Relaxed structures: Al0.9375Ga0.0625Sb/In0.75Ga0.25As0.875Sb0.125 on AlSb(001)

Each layer is strained to the substrate's lattice, and an alloy is one quasirandom cell.

Bulk Al0.9375Ga0.0625Sb, strained in its (001) plane (Al0.9375Ga0.0625Sb), relaxed in r2SCAN+rVV10:
{"group": "P-4m2", "cell": {"a": 8.719, "c": 12.319}, "sites": [["Al", "1a", 0, 0, 0], ["Al", "1b", 0.5, 0.5, 0], ["Al", "1d", 0, 0, 0.5], ["Al", "2g", 0, 0.5, 0.4998], ["Al", "2g", 0, 0.5, 0], ["Al", "8l", 0.2502, 0.2503, 0.2503], ["Ga", "1c", 0.5, 0.5, 0.5], ["Sb", "4j", 0, 0.25, 0.375], ["Sb", "4j", 0, 0.2502, 0.8747], ["Sb", "4k", 0.25, 0.5, 0.125], ["Sb", "4k", 0.2508, 0.5, 0.6244]]}

A superlattice of the two layers (23 Al, 20 As, 6 Ga, 19 In and 28 Sb atoms), relaxed in r2SCAN:
96
Lattice="8.7186 0 0 0 8.7186 0 0 0 36.1451" pbc="T T T"
Al 0.021 0.007 0.822
Al 8.715 4.347 0.752
Al 4.338 0.115 0.917
Al 4.363 4.231 0.868
Sb 2.15 4.329 2.341
Sb 6.569 4.332 2.344
Sb 2.154 0.026 2.408
Sb 6.563 0.02 2.366
Al 2.148 2.193 3.931
Al 6.571 2.18 3.911
Al 2.177 6.522 3.87
Al 6.542 6.532 3.861
Sb 4.366 2.184 5.416
Sb 4.361 6.532 5.399
Sb 8.717 6.533 5.407
Sb 8.712 2.182 5.477
Al 4.363 4.364 6.946
Al 4.361 8.711 6.942
Al 8.716 4.377 6.968
Al 0 8.698 6.964
Sb 2.185 4.363 8.48
Sb 6.535 4.37 8.483
Sb 2.184 8.713 8.485
Sb 6.536 8.706 8.49
Al 2.178 2.184 10.012
Al 6.541 2.186 10.008
Al 2.18 6.534 10.015
Ga 6.539 6.532 10.009
Sb 4.363 2.188 11.536
Sb 8.716 2.197 11.549
Sb 4.371 6.531 11.527
Sb 8.707 6.523 11.539
Al 4.376 8.712 13.04
Al 8.703 8.715 13.045
Al 4.364 4.366 13.072
Al 8.715 4.364 13.113
Sb 2.184 8.706 14.533
Sb 2.204 4.372 14.631
Sb 6.516 4.367 14.64
Sb 6.536 8.712 14.591
Al 2.211 2.133 16.091
Al 6.51 2.16 16.138
Al 2.195 6.587 16.134
Al 6.523 6.561 16.168
Sb 0.021 2.152 17.559
Sb 0.015 6.566 17.639
Sb 4.341 2.068 17.681
Sb 4.344 6.656 17.705
In 0.101 4.32 19.27
In 4.261 4.353 19.266
In 0 0.042 19.367
Ga 4.355 0.014 19.36
As 2.282 0.032 20.767
As 6.435 0.054 20.776
Sb 6.537 4.321 20.843
As 2.184 4.328 20.855
In 2.159 6.562 22.259
In 6.576 6.653 22.324
In 2.233 2.154 22.377
In 6.472 2.083 22.491
As 0.029 2.157 23.848
As 0.022 6.566 23.792
Sb 4.351 6.546 23.973
As 4.313 2.165 24.051
In 0.023 4.38 25.304
In 0.035 8.701 25.325
Ga 4.325 0.06 25.4
Ga 4.341 4.294 25.398
As 6.45 0.014 26.683
As 6.445 4.343 26.714
As 2.28 4.448 26.798
As 2.269 8.638 26.768
In 2.232 2.154 28.182
In 6.481 2.161 28.207
Ga 2.245 6.58 28.163
In 6.476 6.556 28.177
As 0.115 6.558 29.475
As 0.012 2.164 29.566
As 4.245 6.646 29.662
As 4.339 2.075 29.76
In 0.11 4.373 30.969
In 0.022 8.709 31.043
In 4.249 4.386 31.08
Ga 4.321 8.699 31.12
As 2.245 0.007 32.516
As 6.461 8.713 32.461
As 2.139 4.343 32.623
Sb 6.576 4.371 32.578
In 2.111 6.566 34.037
In 2.177 2.141 34.096
In 6.53 2.06 34.125
In 6.615 6.67 34.108
As 0.004 2.137 35.637
As 4.347 2.15 35.648
As 0.022 6.576 35.664
Sb 4.343 6.553 35.695
